Relaxed point defects in Na3ErV2O8 (P21/c)

Each is one defect in a periodic cell, named by the atoms that it adds and removes. Nearby atoms may have rearranged, and its site needn't be the most stable one. Unless it was free, the lattice is the bulk crystal's, which may come from another functional.

Sn in place of one Na atom (Er8Na23O64SnV16, charge +1), loosely relaxed in HSE06:
112
Lattice="0.3869 9.7011 7.142 -0.3869 9.7011 -7.142 -10.543 0 7.1592" pbc="T T T"
O -0.615 8.32 -5.311
O -1.948 11.004 -3.857
O -3.883 8.422 -3.358
O -1.323 8.341 -2.229
Na -0.148 6.239 -2.078
Na -0.161 15.945 -2.114
V -2.973 7.913 -2.007
O -5.336 11.048 -1.834
O -3.216 6.228 -1.734
O -1.667 3.532 -1.431
Sn -2.706 11.078 -1.389
O -1.645 13.163 -1.307
O -3.548 8.765 -0.677
Na -5.688 9.431 -0.181
O -4.498 13.203 -0.228
Er -2.736 4.854 -0.014
Er -2.757 14.61 0.008
O -6.349 6.132 0.237
O -0.938 6.166 0.217
O -0.893 15.796 0.211
O -1.96 0.978 0.627
O -7.386 10.656 0.684
O -1.927 10.683 0.664
O -3.788 6.184 1.442
O -3.809 15.903 1.431
Na -8.181 8.322 1.527
Na -2.685 8.334 1.469
Na -2.702 18.057 1.48
V -5.454 6.619 1.614
V -0.028 6.639 1.593
V -5.484 16.311 1.603
V -0.001 16.315 1.584
O -2.322 3.491 1.709
O -7.775 13.172 1.743
O -2.284 13.198 1.742
V -2.534 1.789 1.948
O -5.689 8.323 1.852
O -0.245 8.34 1.88
V -7.993 11.468 1.99
V -2.513 11.519 2.032
Na -5.323 3.449 2.092
Na -5.326 13.179 2.098
O -4.18 1.337 2.201
O -9.654 11.024 2.178
O -4.153 11.105 2.242
O -6.058 5.811 2.926
O -0.63 5.809 2.896
O -6.083 15.495 2.91
O -0.606 15.518 2.901
Na -2.707 5.041 3.412
O -7.093 10.977 3.365
O -1.592 11.023 3.367
Na -8.023 4.905 3.574
Er -10.712 9.674 3.567
Er -5.274 9.704 3.568
Na -7.983 14.513 3.623
Na -2.529 14.552 3.59
O -8.893 8.433 3.813
O -3.428 8.455 3.784
O -4.459 13.589 4.249
O -9.919 3.917 4.283
O -4.477 3.855 4.253
O -9.937 13.589 4.286
O -6.329 8.386 5.017
O -0.885 8.378 5.011
Na -5.259 15.883 5.046
O -6.335 18.05 5.004
Na -5.279 6.217 5.09
V -2.551 7.942 5.164
V -7.996 7.953 5.194
V -8.004 17.624 5.192
O -4.865 11.079 5.306
O -2.788 6.231 5.405
O -10.41 11.066 5.359
O -8.239 15.925 5.447
O -8.227 6.257 5.454
V -10.542 3.098 5.58
V -5.097 3.064 5.567
V -10.499 12.781 5.609
V -5.072 12.784 5.559
Na -7.857 1.406 5.682
Na -7.772 11.084 5.665
Na -2.414 11.09 5.659
O -6.733 13.238 5.734
O -6.733 3.55 5.768
O -3.171 8.733 6.476
O -8.599 8.782 6.494
O -8.595 18.44 6.504
O -4.174 13.277 6.933
O -9.667 3.597 6.966
O -9.575 13.228 6.964
Na -5.165 9.604 7.062
Na -10.534 0.026 7.171
Er -7.84 4.859 7.18
Er -7.78 14.563 7.173
O -5.971 6.085 7.373
Na -10.357 9.881 7.37
O -7.002 10.682 7.835
O -8.907 6.21 8.569
O -8.879 15.878 8.586
Na -7.793 8.312 8.663
O -7.39 13.183 8.905
O -5.369 8.311 8.978
V -7.629 11.48 9.141
Na -10.418 3.472 9.286
O -9.297 11.025 9.297
Na -10.355 13.211 9.285
O -6.751 10.97 10.518
Er -4.94 9.693 10.674
Er -10.327 9.699 10.776
O -8.52 8.423 10.966
O -9.901 11.099 12.467

Sn in place of one Na atom (Er8Na23O64SnV16, atomic moments summing to 0.9 μB), loosely relaxed in HSE06:
112
Lattice="0.3869 9.7011 7.142 -0.3869 9.7011 -7.142 -10.543 0 7.1592" pbc="T T T"
O -0.676 8.302 -5.326
O -1.958 10.932 -3.989
O -3.917 8.391 -3.311
Na -0.159 6.19 -2.151
O -1.324 8.29 -2.227
Na -0.131 15.92 -2.177
V -2.976 7.87 -1.972
O -3.191 6.158 -1.789
O -0.23 11.01 -1.805
O -5.582 11.066 -1.786
Sn -2.413 11.187 -1.545
O -1.625 3.496 -1.394
O -1.724 13.188 -1.359
O -3.572 8.558 -0.588
O -4.602 13.278 -0.226
Na -5.533 9.561 -0.074
Er -2.72 4.861 -0.04
Er -2.783 14.58 -0.045
O -0.923 6.162 0.179
O -0.918 15.801 0.153
O -6.334 6.093 0.281
O -1.929 10.686 0.637
O -7.387 10.61 0.741
O -3.805 15.892 1.445
O -3.774 6.146 1.465
Na -8.158 8.305 1.488
Na -2.676 8.328 1.502
V -0.031 16.305 1.534
Na -2.723 18.041 1.528
V -5.436 6.6 1.644
V -0.035 6.647 1.563
V -5.474 16.321 1.637
O -2.341 3.468 1.68
O -7.739 13.156 1.743
O -2.327 13.182 1.707
V -2.561 1.762 1.861
O -5.677 8.306 1.875
O -0.263 8.346 1.861
V -7.99 11.458 2.026
V -2.526 11.499 1.992
O -4.209 1.291 2.138
Na -5.285 3.453 2.054
Na -5.308 13.154 2.052
O -9.644 11.023 2.23
O -4.168 11.057 2.21
O -0.619 15.467 2.837
O -0.647 5.808 2.855
O -6.034 5.805 2.967
O -6.057 15.506 2.953
O -1.584 11.005 3.325
Na -2.688 4.978 3.427
O -7.091 10.987 3.412
Na -2.674 14.705 3.404
Er -10.725 9.627 3.58
Er -5.279 9.692 3.582
Na -7.864 14.401 3.721
Na -7.861 4.718 3.753
O -8.894 8.401 3.767
O -3.423 8.48 3.803
O -4.462 3.77 4.21
O -4.451 13.545 4.203
O -9.881 13.593 4.212
O -9.897 3.913 4.305
O -6.345 8.362 4.997
O -0.884 8.374 5.013
O -6.353 18.046 5.02
Na -5.279 6.227 5.139
Na -5.262 15.924 5.111
V -8.014 7.95 5.172
V -2.552 7.933 5.172
V -8.014 17.603 5.193
O -4.863 11.068 5.32
O -2.82 6.226 5.371
O -8.251 6.266 5.48
V -5.062 12.782 5.535
O -8.211 15.905 5.473
V -10.506 3.074 5.599
V -5.141 3.075 5.552
Na -2.404 11.12 5.555
V -10.432 12.852 5.603
Na -7.782 1.355 5.709
O -6.767 3.657 5.688
Na -7.714 11.078 5.694
O -6.719 13.251 5.718
O -8.62 8.831 6.44
O -3.171 8.694 6.5
O -8.628 18.428 6.491
O -4.157 13.283 6.896
O -9.63 3.56 6.991
Na 0.321 9.647 7.089
O -9.52 13.17 7.052
Er -7.835 4.866 7.21
Na -5.023 9.751 7.215
Er -7.789 14.53 7.218
O -5.994 6.117 7.42
Na -10.359 9.917 7.362
O -1.619 10.687 7.656
O -6.996 10.668 7.83
O -8.912 6.243 8.544
O -8.906 15.913 8.52
Na -7.763 8.319 8.628
O -7.332 13.164 8.949
O -5.341 8.321 9.016
V -7.627 11.462 9.141
Na -10.423 3.453 9.302
O -9.298 11.015 9.292
Na -10.381 13.202 9.314
O -6.785 10.903 10.508
Er -4.916 9.697 10.739
Er -10.316 9.685 10.762
O -8.539 8.369 10.955
O -9.874 11.078 12.456

Hg in place of one Na atom (Er8HgNa23O64V16, charge -1), relaxed in r2SCAN:
112
Lattice="0.3869 9.7011 7.142 -0.3869 9.7011 -7.142 -10.543 0 7.1592" pbc="T T T"
O -0.686 8.346 -5.265
O -1.849 10.994 -4.018
Er -5.654 9.72 -3.513
O -3.865 8.405 -3.266
Na -0.174 6.153 -2.097
O -1.226 8.326 -2.079
Na -0.253 15.894 -2.034
V -2.916 7.881 -1.915
O -3.074 6.147 -1.807
O -5.732 11.073 -1.736
O -1.458 13.609 -1.598
O -1.633 3.52 -1.389
Hg -2.849 11.155 -1.433
O -3.592 8.439 -0.495
Na -0.17 9.512 -0.152
O -4.726 13.385 -0.181
Er -2.711 4.866 -0.004
Er -2.776 14.514 -0.046
Na -0.002 19.399 0.001
O -0.849 6.075 0.232
O -6.338 6.156 0.189
Na -5.227 9.895 0.182
O -0.996 15.867 0.237
O -7.318 10.618 0.749
O -1.761 10.367 1.114
O -3.788 15.898 1.378
O -3.786 6.151 1.457
Na -8.127 8.358 1.463
Na -2.726 18.04 1.499
V -5.453 6.626 1.599
V 0.04 6.557 1.636
Na -2.665 8.223 1.586
O -2.241 13.107 1.622
V -5.458 16.345 1.589
V -0.034 16.346 1.582
O -2.302 3.492 1.684
O -7.721 13.175 1.713
V -2.513 1.77 1.873
O -5.687 8.333 1.887
O -0.206 8.253 1.886
V -7.973 11.468 2.027
Na -5.285 3.459 2.069
V -2.518 11.444 2.127
Na -5.321 13.194 2.114
O -4.168 1.288 2.171
O -9.633 10.983 2.167
O -4.215 11.043 2.206
O -0.565 5.707 2.944
O -6.09 5.791 2.903
O -6.032 15.494 2.912
O -0.573 15.471 2.904
O -7.094 11 3.44
Er 0.09 9.761 3.531
Na -8.003 14.661 3.499
Na -2.47 4.711 3.647
Er -10.722 9.68 3.634
Er -5.299 9.698 3.618
O -1.696 11.17 3.617
Na -2.456 14.448 3.555
Na -7.911 4.73 3.701
O -8.876 8.431 3.763
O -3.444 8.478 3.788
O -9.697 13.446 4.142
O -4.466 3.784 4.199
O -9.916 3.877 4.246
O -4.408 13.56 4.215
O -6.401 18.002 4.893
O -6.332 8.338 5.033
O -0.901 8.369 4.995
Na -5.197 15.978 5.026
Na -5.266 6.192 5.068
V -8.075 17.646 5.148
V -8.021 7.929 5.176
V -2.576 7.934 5.178
O -10.333 11.086 5.338
O -4.872 11.068 5.341
O -8.3 6.23 5.442
O -2.849 6.221 5.39
O -8.34 15.934 5.403
V -10.444 12.83 5.495
V -10.514 3.05 5.574
V -5.176 3.099 5.553
O -6.804 3.708 5.607
V -5.065 12.792 5.55
Na -7.768 1.312 5.692
Na -7.888 11.142 5.672
Na -2.49 11.138 5.704
O -6.717 13.283 5.711
O -3.204 8.729 6.508
O -8.654 8.761 6.482
O -8.596 18.478 6.505
O -9.557 13.306 6.898
O -4.148 13.279 6.932
O -9.602 3.548 6.959
Er -7.786 14.611 7.141
Er -7.815 4.869 7.175
Na -5.123 9.69 7.17
O -6.015 6.184 7.363
O -1.572 10.674 7.654
O -7.055 10.685 7.754
O -8.9 15.956 8.493
O -8.809 6.182 8.643
Na -7.825 8.385 8.655
O -7.386 13.216 8.871
O -5.311 8.35 9.023
V -7.647 11.498 9.094
Na -10.395 3.374 9.249
Na -10.341 13.227 9.205
O -9.322 11.078 9.316
O -6.727 10.953 10.435
O -8.616 8.504 10.948
O -9.875 11.046 12.449

Hg in place of one Na atom (Er8HgNa23O64V16, atomic moments summing to 0.8 μB), relaxed in r2SCAN:
112
Lattice="0.3869 9.7011 7.142 -0.3869 9.7011 -7.142 -10.543 0 7.1592" pbc="T T T"
O -0.668 8.34 -5.284
O -1.939 10.979 -3.878
O -3.831 8.437 -3.321
Na -0.141 6.184 -2.109
O -1.232 8.345 -2.105
Na -0.192 15.922 -2.046
V -2.921 7.91 -1.949
O -3.134 6.193 -1.759
O -5.49 11.049 -1.761
Hg -2.827 11.104 -1.519
O -1.603 13.373 -1.494
O -1.664 3.53 -1.437
O -3.569 8.617 -0.573
O -4.637 13.316 -0.179
Na -0.131 9.531 -0.128
Er -2.718 4.859 0.004
Er -2.762 14.562 0.008
O -6.359 6.142 0.211
O -0.871 6.099 0.226
Na -5.32 9.845 0.179
O -0.944 15.837 0.215
O -1.932 0.974 0.592
O -7.36 10.647 0.72
O -1.909 10.571 0.748
O -3.778 6.195 1.418
Na -8.12 8.343 1.448
O -3.793 15.913 1.416
Na -2.71 18.048 1.497
V -5.453 6.623 1.602
V 0.009 6.607 1.621
Na -2.689 8.294 1.552
V -5.472 16.332 1.591
V -0.016 16.334 1.585
O -2.295 3.495 1.719
O -7.76 13.19 1.735
O -2.289 13.16 1.701
V -2.529 1.779 1.927
O -5.702 8.329 1.889
O -0.262 8.315 1.86
V -7.995 11.479 2.023
V -2.551 11.464 2.02
Na -5.296 3.466 2.089
Na -5.341 13.204 2.142
O -4.189 1.316 2.17
O -9.666 11.024 2.174
O -4.235 11.041 2.158
O -6.05 5.773 2.917
O -0.589 5.77 2.941
O -6.07 15.49 2.908
O -0.591 15.479 2.904
O -7.101 10.994 3.421
O -1.669 10.997 3.422
Na -8.065 14.671 3.493
Er -10.706 9.677 3.599
Er -5.288 9.704 3.61
Er 0.175 9.71 3.571
Na -2.464 14.464 3.612
Er -5.287 19.393 3.59
Na -7.892 4.725 3.693
Na -2.471 4.75 3.66
O -8.878 8.425 3.765
O -3.444 8.458 3.798
O -4.45 3.817 4.228
O -9.907 3.887 4.25
O -9.834 13.535 4.2
O -4.435 13.585 4.247
O -6.354 17.995 4.925
O -6.322 8.357 5.033
O -0.874 8.365 5.011
Na -5.22 15.908 5.038
Na -5.236 6.224 5.063
V -8.005 7.926 5.17
V -2.552 7.933 5.18
V -8.03 17.62 5.15
O -10.306 11.07 5.329
O -4.834 11.064 5.329
O -8.261 6.22 5.428
O -2.815 6.22 5.418
O -8.296 15.914 5.423
V -10.491 12.797 5.54
V -10.531 3.074 5.571
V -5.135 3.089 5.569
V -5.059 12.779 5.575
Na -7.791 1.334 5.704
O -6.787 3.614 5.668
Na -7.86 11.097 5.705
Na -2.405 11.086 5.659
O -6.724 13.229 5.755
O -8.641 8.748 6.48
O -3.168 8.745 6.505
O -8.595 18.474 6.476
O -9.606 13.299 6.929
O -9.637 3.581 6.962
O -4.149 13.275 6.958
Na -5.115 9.669 7.136
Na 0.383 9.681 7.128
Er -7.824 4.871 7.171
Er -7.792 14.577 7.158
O -5.989 6.137 7.348
O -7.024 10.651 7.813
O -8.885 15.935 8.527
O -8.845 6.203 8.615
Na -7.801 8.372 8.627
O -7.384 13.193 8.886
O -5.335 8.34 8.999
V -7.63 11.48 9.136
Na -10.387 3.444 9.242
Na -10.349 13.205 9.236
O -9.305 11.059 9.333
O -6.722 10.97 10.51
O -8.559 8.429 10.917
O -9.912 11.063 12.462

Hg in place of one Na atom (Er8HgNa23O64V16, charge +1), loosely relaxed in r2SCAN:
112
Lattice="0.3869 9.7011 7.142 -0.3869 9.7011 -7.142 -10.543 0 7.1592" pbc="T T T"
Na -0.387 9.702 -7.127
O -0.613 8.324 -5.294
O -2.041 11 -3.638
O -3.837 8.443 -3.371
O -1.266 8.335 -2.178
Na -0.151 6.214 -2.098
Na -0.149 15.916 -2.112
V -2.939 7.921 -1.996
O -5.158 11.048 -1.839
O -3.199 6.223 -1.73
Hg -2.83 11.036 -1.461
O -1.69 3.497 -1.412
O -1.686 13.159 -1.381
O -3.548 8.759 -0.654
Na -5.648 9.49 -0.151
O -4.582 13.302 -0.173
Er -2.745 4.841 -0.007
Er -2.737 14.585 -0.01
O -6.345 6.102 0.207
O -0.92 6.118 0.194
O -0.893 15.812 0.192
O -7.406 10.655 0.648
O -1.912 10.702 0.564
O -1.901 0.942 0.786
O -3.785 15.9 1.425
O -3.777 6.176 1.453
Na -8.186 8.317 1.517
Na -2.69 8.32 1.483
Na -2.69 18.04 1.473
V -5.462 6.608 1.6
V -0.012 6.629 1.572
V -5.467 16.315 1.586
V 0.003 16.312 1.587
O -7.777 13.184 1.737
O -2.312 13.201 1.733
O -2.301 3.492 1.758
O -5.713 8.32 1.838
O -0.242 8.345 1.829
V -8.013 11.47 1.977
V -2.531 11.497 1.956
V -2.545 1.8 2.063
Na -5.341 3.482 2.114
Na -5.328 13.186 2.123
O -4.212 1.38 2.211
O -9.694 11.039 2.159
O -4.183 11.061 2.158
O -6.083 5.788 2.918
O -0.628 5.819 2.899
O -6.08 15.493 2.906
O -0.62 15.496 2.905
O -1.602 10.966 3.294
Na -2.668 5.036 3.443
O -7.1 10.965 3.353
Na -8.065 4.907 3.524
Er -10.71 9.692 3.59
Er -5.273 9.701 3.551
Na -8.012 14.555 3.575
Na -2.558 14.57 3.562
O -8.9 8.436 3.802
O -3.431 8.447 3.769
O -9.94 3.893 4.247
O -4.454 3.919 4.271
O -9.947 13.63 4.273
O -4.462 13.601 4.252
O -6.313 8.372 5.005
O -0.853 8.354 4.983
Na -5.252 15.883 5.042
O -6.304 18.082 5.043
Na -5.256 6.216 5.057
V -7.991 7.927 5.181
V -2.533 7.946 5.157
V -7.99 17.63 5.182
O -10.219 11.068 5.306
O -4.839 11.056 5.291
O -8.231 6.213 5.416
O -2.798 6.236 5.415
O -8.218 15.918 5.424
V -10.554 3.073 5.569
V -5.07 3.085 5.579
V -10.521 12.765 5.58
V -5.073 12.765 5.566
Na -7.905 1.391 5.684
O -6.742 3.485 5.737
Na -7.803 11.056 5.662
Na -2.387 11.057 5.735
O -6.751 13.199 5.735
O -8.595 8.736 6.511
O -3.124 8.786 6.48
O -8.624 18.437 6.499
O -9.64 3.569 6.947
Na -5.162 9.575 7.031
O -9.637 13.272 6.964
O -4.172 13.255 6.958
Er -7.818 4.847 7.149
Er -7.798 14.543 7.151
O -5.979 6.116 7.343
Na -10.421 9.818 7.258
O -6.979 10.641 7.832
O -8.88 6.177 8.567
Na -7.77 8.302 8.636
O -8.862 15.87 8.591
O -7.378 13.176 8.881
O -5.331 8.328 8.975
V -7.611 11.466 9.14
Na -10.369 3.519 9.253
O -9.291 11.024 9.286
Na -10.379 13.181 9.265
O -6.722 10.98 10.545
Er -10.324 9.683 10.735
Er -4.927 9.682 10.679
O -8.486 8.431 10.926
O -9.936 11.059 12.462

Hg in place of one Na atom (Er8HgNa23O64V16, charge +1), loosely relaxed in HSE06:
112
Lattice="0.3869 9.7011 7.142 -0.3869 9.7011 -7.142 -10.543 0 7.1592" pbc="T T T"
O -0.604 8.311 -5.289
O -2.045 10.999 -3.639
O -3.845 8.432 -3.358
O -1.284 8.338 -2.193
Na -0.151 6.222 -2.089
Na -0.152 15.925 -2.105
V -2.942 7.927 -1.998
O -5.145 11.06 -1.841
O -3.19 6.237 -1.726
Hg -2.828 11.046 -1.468
O -1.672 3.501 -1.402
O -1.677 13.15 -1.37
O -3.538 8.765 -0.672
Na -5.647 9.488 -0.152
O -4.571 13.299 -0.189
Er -2.744 4.84 -0.006
Na -10.926 9.706 0.034
Er -2.735 14.586 -0.011
O -6.354 6.107 0.224
O -0.925 6.121 0.213
O -0.897 15.814 0.211
O -1.93 10.705 0.56
O -7.411 10.661 0.657
O -1.91 0.947 0.798
O -3.795 6.173 1.439
O -3.803 15.894 1.412
Na -8.187 8.313 1.523
Na -2.691 8.318 1.479
Na -2.691 18.032 1.477
V -5.466 6.605 1.601
V -0.015 6.626 1.576
V -5.471 16.311 1.59
V 0.001 16.309 1.589
O -7.786 13.169 1.731
O -2.316 13.187 1.725
O -2.309 3.475 1.756
O -5.706 8.308 1.841
O -0.234 8.332 1.837
V -2.528 11.494 1.946
V -8.009 11.465 1.974
V -2.54 1.793 2.068
Na -5.339 3.476 2.107
Na -5.328 13.177 2.118
O -4.194 1.376 2.224
O -9.676 11.033 2.171
O -4.165 11.058 2.165
O -6.074 5.795 2.909
O -0.62 5.825 2.891
O -6.074 15.498 2.899
O -0.611 15.502 2.897
O -7.094 10.968 3.335
O -1.602 10.973 3.272
Na -2.667 5.036 3.443
Na -8.064 4.91 3.525
Er -5.272 9.701 3.549
Er -10.715 9.693 3.589
Na -8.014 14.552 3.575
Na -2.558 14.569 3.562
O -8.907 8.435 3.821
O -3.435 8.443 3.784
O -9.947 3.887 4.257
O -4.46 3.913 4.278
O -9.957 13.621 4.282
O -4.469 13.595 4.262
O -6.33 8.378 4.996
O -0.872 8.361 4.973
Na -5.254 15.889 5.049
O -6.324 18.084 5.025
Na -5.256 6.225 5.063
V -7.994 7.932 5.183
V -2.539 7.95 5.159
V -7.995 17.632 5.183
O -10.231 11.078 5.304
O -4.848 11.068 5.286
O -8.222 6.228 5.422
O -2.787 6.248 5.42
O -8.214 15.93 5.427
V -10.55 3.076 5.567
V -5.058 3.088 5.577
V -10.522 12.766 5.577
V -5.069 12.767 5.565
Na -7.901 1.399 5.676
Na -7.802 11.065 5.656
Na -2.388 11.065 5.729
O -6.733 13.204 5.748
O -6.716 3.489 5.751
O -8.586 8.733 6.503
O -3.12 8.781 6.47
O -8.614 18.432 6.491
O -9.636 3.568 6.93
O -9.635 13.268 6.944
O -4.165 13.251 6.94
Na -5.167 9.572 7.031
Er -7.819 4.846 7.15
Er -7.8 14.543 7.151
Na -10.419 9.818 7.262
O -5.984 6.118 7.361
O -6.985 10.649 7.843
O -8.897 6.173 8.559
Na -7.775 8.296 8.646
O -8.878 15.866 8.583
O -7.387 13.165 8.877
O -5.326 8.316 8.982
V -7.607 11.465 9.141
Na -10.371 3.509 9.249
O -9.272 11.019 9.296
Na -10.377 13.174 9.259
O -6.713 10.985 10.529
Er -10.327 9.685 10.734
Er -4.922 9.684 10.681
O -8.495 8.429 10.947
O -9.943 11.072 12.456

Hg in place of one Na atom (Er8HgNa23O64V16, atomic moments summing to 0.8 μB), relaxed in HSE06:
112
Lattice="0.3869 9.7011 7.142 -0.3869 9.7011 -7.142 -10.543 0 7.1592" pbc="T T T"
O -0.658 8.326 -5.277
O -1.933 10.98 -3.899
O -3.838 8.436 -3.301
Na -0.144 6.191 -2.101
O -1.249 8.352 -2.114
Na -0.194 15.926 -2.042
V -2.923 7.912 -1.949
O -3.123 6.205 -1.754
O -5.489 11.064 -1.769
Hg -2.816 11.116 -1.531
O -1.591 13.373 -1.481
O -1.646 3.532 -1.427
O -3.559 8.612 -0.585
O -4.629 13.311 -0.198
Na -0.126 9.535 -0.123
Er -2.718 4.857 0.003
Er -2.76 14.565 0.009
O -6.366 6.146 0.228
O -0.877 6.102 0.244
Na -5.322 9.842 0.174
O -0.948 15.841 0.233
O -1.947 0.979 0.596
O -7.365 10.651 0.73
O -1.916 10.575 0.754
O -3.799 6.191 1.405
O -3.812 15.908 1.405
Na -8.123 8.334 1.457
Na -2.71 18.039 1.505
V -5.458 6.621 1.603
V 0.006 6.603 1.624
Na -2.69 8.285 1.555
V -5.477 16.329 1.595
V -0.02 16.329 1.588
O -2.301 3.478 1.712
O -2.296 13.147 1.697
O -7.766 13.177 1.73
V -2.526 1.773 1.925
O -5.695 8.317 1.892
O -0.252 8.301 1.866
V -7.989 11.477 2.02
V -2.545 11.459 2.014
Na -5.295 3.461 2.083
Na -5.337 13.197 2.136
O -4.171 1.31 2.182
O -9.645 11.016 2.183
O -4.216 11.036 2.17
O -6.047 5.781 2.905
O -0.583 5.776 2.932
O -6.063 15.495 2.9
O -0.583 15.485 2.898
O -7.093 11 3.403
O -1.665 11.001 3.404
Na -8.065 14.672 3.496
Er -10.708 9.678 3.598
Er -5.288 9.702 3.611
Er 0.177 9.71 3.571
Na -2.464 14.463 3.616
Er -5.293 19.391 3.59
Na -7.895 4.73 3.692
Na -2.473 4.752 3.654
O -8.884 8.423 3.784
O -3.45 8.451 3.814
O -4.459 3.813 4.237
O -9.842 13.532 4.212
O -9.914 3.881 4.258
O -4.443 13.582 4.257
O -6.372 18.002 4.92
O -6.341 8.361 5.023
O -0.893 8.368 4.999
Na -5.22 15.918 5.045
Na -5.238 6.23 5.066
V -8.01 7.93 5.174
V -2.558 7.935 5.182
V -8.033 17.625 5.155
O -10.315 11.085 5.323
O -4.84 11.076 5.325
O -8.256 6.234 5.435
O -2.807 6.23 5.42
O -8.288 15.93 5.43
V -10.492 12.8 5.539
V -10.527 3.076 5.568
V -5.131 3.094 5.567
Na -2.405 11.09 5.65
V -5.056 12.781 5.573
Na -7.787 1.341 5.698
O -6.77 3.619 5.678
Na -7.86 11.104 5.697
O -6.706 13.231 5.767
O -8.633 8.744 6.473
O -3.163 8.735 6.496
O -8.588 18.471 6.47
O -9.633 3.578 6.943
O -9.602 13.295 6.91
O -4.143 13.27 6.94
Na -5.116 9.669 7.137
Na 0.38 9.681 7.13
Er -7.825 4.872 7.171
Er -7.793 14.577 7.158
O -5.996 6.144 7.367
O -7.032 10.658 7.821
O -8.904 15.928 8.519
O -8.862 6.2 8.609
Na -7.8 8.366 8.634
O -7.391 13.182 8.881
O -5.328 8.327 9.005
V -7.626 11.478 9.132
Na -10.385 3.433 9.237
Na -10.348 13.197 9.23
O -9.286 11.055 9.34
O -6.717 10.976 10.491
O -8.562 8.426 10.937
O -9.918 11.075 12.457

Hg in place of one Na atom (Er8HgNa23O64V16, charge -1), relaxed in HSE06:
112
Lattice="0.3869 9.7011 7.142 -0.3869 9.7011 -7.142 -10.543 0 7.1592" pbc="T T T"
O -0.677 8.333 -5.258
O -1.844 10.994 -4.041
Er -5.659 9.717 -3.513
O -3.871 8.401 -3.249
Na -0.174 6.162 -2.09
O -1.244 8.332 -2.089
Na -0.254 15.9 -2.026
V -2.918 7.878 -1.918
O -3.067 6.154 -1.804
O -5.73 11.087 -1.745
O -1.441 13.61 -1.581
O -1.615 3.525 -1.381
Hg -2.841 11.162 -1.444
O -3.58 8.433 -0.51
Na -0.166 9.514 -0.15
O -4.718 13.379 -0.201
Er -2.712 4.861 -0.006
Er -2.773 14.514 -0.043
O -6.346 6.16 0.206
Na -5.224 9.894 0.177
O -0.859 6.081 0.251
O -0.999 15.869 0.258
O -7.322 10.623 0.759
O -1.766 10.372 1.12
O -3.803 6.146 1.445
O -3.807 15.894 1.366
Na -8.127 8.351 1.471
Na -2.726 18.032 1.506
V -5.455 6.623 1.599
V 0.033 6.558 1.64
Na -2.67 8.217 1.59
O -2.247 13.092 1.618
V -5.463 16.341 1.591
V -0.037 16.342 1.588
O -2.309 3.478 1.679
O -7.732 13.164 1.708
V -2.512 1.766 1.87
O -0.203 8.243 1.893
O -5.678 8.319 1.891
V -7.969 11.466 2.024
Na -5.285 3.451 2.064
V -2.511 11.439 2.125
Na -5.32 13.187 2.105
O -4.151 1.281 2.184
O -9.616 10.979 2.175
O -4.197 11.037 2.216
O -0.563 5.717 2.936
O -6.084 5.798 2.892
O -6.026 15.498 2.901
O -0.566 15.476 2.899
O -7.088 11.007 3.423
Er 0.094 9.761 3.533
Na -8.005 14.668 3.497
Na -2.472 4.711 3.65
Er -10.721 9.682 3.635
Er -5.3 9.699 3.618
O -1.69 11.174 3.601
Na -2.455 14.445 3.556
Na -7.912 4.734 3.694
O -8.882 8.429 3.784
O -3.453 8.473 3.806
O -4.477 3.778 4.208
O -9.701 13.445 4.154
O -4.417 13.555 4.223
O -9.922 3.874 4.254
O -6.417 18.006 4.885
O -6.348 8.341 5.022
O -0.921 8.372 4.984
Na -5.198 15.982 5.031
Na -5.265 6.196 5.072
V -8.023 7.932 5.181
V -2.582 7.937 5.181
V -8.075 17.649 5.153
O -10.341 11.102 5.333
O -4.879 11.081 5.336
O -8.292 6.242 5.446
O -2.84 6.233 5.397
O -8.332 15.947 5.41
V -10.439 12.836 5.494
V -5.062 12.795 5.547
V -10.508 3.056 5.57
V -5.177 3.102 5.551
O -6.79 3.712 5.616
Na -7.764 1.319 5.689
Na -7.886 11.149 5.667
Na -2.489 11.145 5.697
O -6.7 13.287 5.723
O -3.2 8.725 6.498
O -8.645 8.757 6.475
O -8.587 18.475 6.499
O -9.598 3.548 6.943
O -9.549 13.304 6.881
O -4.144 13.273 6.914
Na 0.383 9.696 7.141
Er -7.788 14.611 7.141
Er -7.815 4.87 7.175
Na -5.126 9.691 7.169
O -6.021 6.189 7.38
O -1.584 10.679 7.662
O -7.064 10.689 7.762
O -8.918 15.951 8.486
O -8.83 6.179 8.633
Na -7.826 8.38 8.664
O -7.393 13.203 8.863
O -5.302 8.337 9.025
V -7.644 11.494 9.092
Na -10.394 3.369 9.246
Na -10.338 13.22 9.198
O -9.305 11.074 9.326
O -6.721 10.957 10.417
O -8.622 8.498 10.969
O -9.882 11.062 12.446
